Relaxed structures from a DFT study of S substituting for Al at the Σ3 (112)[1-10] symmetric tilt grain boundary in CsCl-type NiAl

They can include metastable forms and reference structures, such as a clean host or a free molecule. Learned potentials proposed many of the starting structures, and made any amorphous part.

A slab (Al87Ni88S), relaxed in r2SCAN with the first 24 atoms held:
176
Lattice="8.0999 4.9602 0 -8.0999 4.9602 0 0 0 37.57" pbc="T T F"
Al -3.037 2.486 18.064
Al 1.013 2.486 18.064
Ni -7.087 4.933 18.107
Ni -3.037 4.933 18.107
Ni 1.013 4.933 18.107
Ni 5.063 4.933 18.107
Al -3.037 7.446 18.064
Al 1.013 7.446 18.064
Al -1.012 0.849 19.371
Ni -5.062 3.335 19.375
Ni -1.012 3.335 19.375
Ni 3.038 3.335 19.375
Al -5.062 5.809 19.371
Al -1.012 5.809 19.371
Al 3.038 5.809 19.371
Ni -1.012 8.295 19.375
Ni -7.087 4.955 20.629
Ni -3.037 4.955 20.629
Ni 1.013 4.955 20.629
Ni 5.063 4.955 20.629
Al -3.037 2.508 20.678
Al 1.013 2.507 20.678
Al -3.037 7.468 20.678
Al 1.013 7.468 20.678
S -1.013 6.052 5.594
Al -3.093 4.07 6.487
Al 1.065 4.07 6.487
Al 5.064 4.129 6.514
Al 1.009 9.089 6.515
Ni 1.021 1.593 6.637
Ni -2.951 6.539 6.596
Ni 0.924 6.539 6.597
Ni 5.052 6.553 6.636
Al -1.013 2.474 7.487
Al 3.068 2.468 7.496
Al 3.006 7.428 7.497
Ni -1.015 4.936 7.601
Ni -5.049 4.99 7.588
Ni 3.021 4.99 7.588
Ni 7.086 4.995 7.617
Al -1.013 7.503 7.619
Al 1.024 0.816 8.833
Ni -3.04 3.298 8.792
Ni 1.016 3.297 8.792
Ni 5.055 3.294 8.806
Al -3.041 5.776 8.836
Al 1.015 5.776 8.836
Al 5.05 5.777 8.833
Ni 1.02 8.254 8.806
Ni -1.013 1.667 9.92
Al -5.056 4.148 9.931
Al -1.012 4.14 9.938
Al 3.031 4.148 9.931
Ni -5.067 6.641 9.953
Ni -1.012 6.63 9.973
Ni 3.042 6.642 9.953
Al -1.013 9.108 9.952
Al -3.033 2.473 11.129
Al 1.008 2.473 11.129
Ni -7.083 4.942 11.137
Ni -3.037 4.944 11.148
Ni 1.012 4.944 11.149
Ni 5.058 4.942 11.137
Al -3.042 7.432 11.137
Al 1.018 7.432 11.137
Al -1.012 0.83 12.287
Ni -5.056 3.308 12.279
Ni -1.012 3.301 12.275
Ni 3.031 3.308 12.279
Al -5.063 5.792 12.293
Al -1.012 5.787 12.302
Al 3.039 5.792 12.293
Ni -1.012 8.26 12.279
Ni 1.01 1.668 13.479
Al -3.034 4.142 13.468
Al 1.01 4.141 13.468
Al 5.062 4.143 13.463
Ni -3.039 6.628 13.484
Ni 1.015 6.628 13.484
Ni 5.066 6.629 13.479
Al 1.014 9.102 13.462
Al -1.012 2.486 14.644
Al 3.036 2.487 14.644
Ni -5.062 4.971 14.629
Ni -1.012 4.973 14.637
Ni 3.039 4.971 14.629
Ni 7.088 4.968 14.623
Al -1.012 7.447 14.645
Al 3.04 7.447 14.643
Al 1.011 0.831 15.805
Ni -3.036 3.328 15.79
Ni 1.012 3.328 15.791
Ni 5.062 3.328 15.788
Al -3.039 5.792 15.808
Al 1.014 5.792 15.808
Al 5.065 5.792 15.805
Ni 1.014 8.288 15.787
Ni -1.012 1.653 17.02
Al -5.062 4.142 16.985
Al -1.012 4.141 16.988
Al 3.038 4.142 16.985
Ni -5.064 6.612 17.016
Ni -1.012 6.612 17.016
Ni 3.039 6.612 17.017
Al -1.012 9.103 16.983
Ni -1.012 1.672 21.72
Ni -5.06 6.627 21.722
Ni -1.012 6.631 21.723
Ni 3.037 6.627 21.722
Al -5.062 4.158 21.756
Al -1.012 4.162 21.762
Al 3.038 4.158 21.756
Al -1.012 9.12 21.755
Al 1.013 0.849 22.931
Al -3.034 5.81 22.936
Al 1.011 5.809 22.936
Al 5.063 5.809 22.931
Ni -3.039 3.347 22.957
Ni 1.015 3.346 22.957
Ni 5.066 3.346 22.955
Ni 1.01 8.306 22.956
Al -1.012 2.501 24.086
Al 3.043 2.498 24.089
Ni -5.063 4.984 24.103
Ni -1.012 4.989 24.125
Ni 3.039 4.984 24.103
Ni 7.088 4.986 24.102
Al -1.012 7.461 24.097
Al 3.034 7.458 24.089
Ni 1.014 1.685 25.264
Al -3.039 4.166 25.288
Al 1.015 4.166 25.288
Al 5.065 4.163 25.285
Ni -3.031 6.644 25.279
Ni 1.007 6.644 25.278
Ni 5.062 6.646 25.264
Al 1.011 9.123 25.286
Al -1.013 0.847 26.425
Ni -5.066 3.309 26.43
Ni -1.012 3.319 26.42
Ni 3.043 3.309 26.43
Al -5.066 5.803 26.427
Al 3.042 5.803 26.428
Ni -1.012 8.274 26.448
Al -1.013 5.82 26.474
Al -3.038 2.513 27.627
Al 1.012 2.513 27.626
Ni -7.097 5.012 27.62
Ni -3.048 5.011 27.625
Ni 1.022 5.012 27.625
Ni 5.072 5.012 27.62
Al -3.03 7.468 27.638
Al 1.005 7.468 27.639
Ni -1.013 1.665 28.739
Al -5.071 4.134 28.732
Al -1.013 4.144 28.709
Al 3.045 4.134 28.731
Ni -5.069 6.61 28.75
Ni 3.043 6.611 28.75
Al -1.013 9.086 28.756
Ni -1.013 6.651 28.881
Ni 5.042 3.357 29.914
Ni 1.03 8.317 29.915
Ni -3.041 3.342 29.954
Ni 1.014 3.342 29.954
Al 1.027 0.845 30.067
Al -3.008 5.832 30.062
Al 0.981 5.832 30.063
Al 5.048 5.804 30.068
Ni -1.013 4.775 30.884
Ni -5.038 4.915 30.913
Ni 3.012 4.915 30.912
Ni 7.088 4.945 30.91
Al -1.013 2.424 31.057
Al 3.051 2.486 31.056
Al 3.022 7.446 31.056

A slab (Al87Ni88S), relaxed in r2SCAN with the first 24 atoms held:
176
Lattice="8.0999 4.9602 0 -8.0999 4.9602 0 0 0 37.57" pbc="T T F"
Al -3.037 2.486 18.064
Al 1.013 2.486 18.064
Ni -7.087 4.933 18.107
Ni -3.037 4.933 18.107
Ni 1.013 4.933 18.107
Ni 5.063 4.933 18.107
Al -3.037 7.446 18.064
Al 1.013 7.446 18.064
Al -1.012 0.849 19.371
Ni -5.062 3.335 19.375
Ni -1.012 3.335 19.375
Ni 3.038 3.335 19.375
Al -5.062 5.809 19.371
Al -1.012 5.809 19.371
Al 3.038 5.809 19.371
Ni -1.012 8.295 19.375
Ni -7.087 4.955 20.629
Ni -3.037 4.955 20.629
Ni 1.013 4.955 20.629
Ni 5.063 4.955 20.629
Al -3.037 2.508 20.678
Al 1.013 2.507 20.678
Al -3.037 7.468 20.678
Al 1.013 7.468 20.678
S 3.072 7.304 5.607
Al 0.97 4.106 6.511
Al 5.112 4.085 6.504
Al -3.401 4.036 6.572
Ni 1.281 6.541 6.641
Ni 4.841 6.507 6.637
Al 1.35 9.015 6.572
Ni 1.017 1.571 6.693
Ni -3.041 6.519 6.694
Al -0.918 7.4 7.443
Al -1.098 2.447 7.45
Al 3.038 2.587 7.49
Ni -1.066 4.947 7.566
Ni 3.044 5.002 7.626
Ni 7.13 4.952 7.565
Ni -5.067 5.211 7.753
Ni -3.021 3.278 8.823
Ni 0.978 3.28 8.798
Ni 5.097 3.278 8.797
Al 0.995 5.771 8.821
Al 5.081 5.769 8.828
Ni 0.997 8.242 8.821
Al 0.983 0.81 8.88
Al -3.013 5.767 8.881
Al -5.062 4.127 9.924
Al -1.016 4.139 9.926
Al 3.038 4.154 9.917
Ni 3.037 6.627 9.941
Al -1.008 9.099 9.925
Ni -1.022 1.675 9.96
Ni -1.005 6.636 9.954
Ni -5.063 6.675 9.959
Al -3.048 2.469 11.135
Al 1.006 2.475 11.141
Ni 1.012 4.947 11.127
Ni 5.066 4.945 11.13
Al -3.03 7.434 11.14
Al 1.022 7.43 11.133
Ni -7.092 4.935 11.162
Ni -3.03 4.935 11.164
Al -1.019 0.826 12.295
Ni -5.062 3.31 12.289
Ni -1.017 3.301 12.281
Ni 3.039 3.306 12.254
Al -5.062 5.791 12.287
Al -1.004 5.786 12.293
Al 3.038 5.792 12.277
Ni -1.007 8.261 12.28
Ni 1.007 1.66 13.479
Al -3.036 4.137 13.474
Al 1.015 4.138 13.457
Al 5.062 4.137 13.459
Ni -3.032 6.619 13.479
Ni 1.019 6.625 13.482
Ni 5.056 6.624 13.483
Al 1.012 9.098 13.474
Al -1.012 2.482 14.643
Al 3.038 2.485 14.634
Ni -5.062 4.969 14.628
Ni -1.008 4.966 14.63
Ni 3.038 4.966 14.617
Ni 7.085 4.966 14.631
Al -1.011 7.442 14.643
Al 3.038 7.444 14.648
Al 1.012 0.831 15.807
Ni -3.036 3.324 15.792
Ni 1.014 3.327 15.785
Ni 5.064 3.326 15.786
Al -3.036 5.79 15.807
Al 1.016 5.789 15.805
Al 5.06 5.788 15.806
Ni 1.013 8.285 15.793
Ni -1.013 1.651 17.017
Al -5.062 4.143 16.985
Al -1.011 4.141 16.985
Al 3.038 4.142 16.981
Ni -5.062 6.612 17.013
Ni -1.011 6.611 17.017
Ni 3.038 6.614 17.021
Al -1.013 9.101 16.986
Ni -1.012 1.669 21.723
Ni -5.062 6.629 21.724
Ni -1.012 6.629 21.723
Ni 3.038 6.629 21.724
Al -5.062 4.16 21.757
Al -1.012 4.16 21.757
Al 3.038 4.16 21.757
Al -1.012 9.12 21.757
Al 1.013 0.85 22.933
Al -3.037 5.811 22.933
Al 1.013 5.811 22.933
Al 5.063 5.811 22.933
Ni -3.037 3.347 22.957
Ni 1.013 3.347 22.956
Ni 5.063 3.347 22.956
Ni 1.014 8.307 22.957
Al -1.012 2.504 24.09
Al 3.038 2.504 24.09
Ni -5.061 4.991 24.106
Ni -1.012 4.99 24.106
Ni 3.039 4.991 24.106
Ni 7.088 4.991 24.106
Al -1.012 7.464 24.09
Al 3.038 7.464 24.09
Ni 1.013 1.69 25.271
Al -3.037 4.169 25.287
Al 1.013 4.169 25.286
Al 5.063 4.169 25.286
Ni -3.037 6.65 25.272
Ni 1.013 6.65 25.271
Ni 5.063 6.65 25.272
Al 1.013 9.129 25.287
Al -1.012 0.849 26.434
Ni -5.062 3.315 26.431
Ni -1.012 3.315 26.431
Ni 3.038 3.315 26.431
Al -5.062 5.809 26.434
Al -1.012 5.809 26.434
Al 3.038 5.809 26.434
Ni -1.012 8.275 26.431
Al -3.037 2.522 27.633
Al 1.013 2.522 27.633
Ni -7.087 5.019 27.626
Ni -3.037 5.019 27.626
Ni 1.013 5.019 27.626
Ni 5.063 5.019 27.626
Al -3.037 7.482 27.633
Al 1.013 7.482 27.633
Al -5.062 4.145 28.73
Al -1.012 4.145 28.73
Al 3.038 4.145 28.73
Al -1.013 9.105 28.73
Ni -1.012 1.666 28.763
Ni -5.062 6.626 28.763
Ni -1.012 6.626 28.763
Ni 3.038 6.626 28.763
Ni -3.038 3.36 29.966
Ni 1.012 3.36 29.966
Ni 5.062 3.36 29.966
Ni 1.012 8.32 29.966
Al 1.012 0.858 30.067
Al -3.038 5.819 30.067
Al 1.012 5.819 30.067
Al 5.062 5.819 30.068
Ni -5.063 4.915 30.917
Ni -1.013 4.915 30.917
Ni 3.037 4.915 30.917
Ni 7.087 4.915 30.917
Al -1.013 2.483 31.066
Al 3.037 2.483 31.066
Al -1.013 7.444 31.066
Al 3.037 7.444 31.066
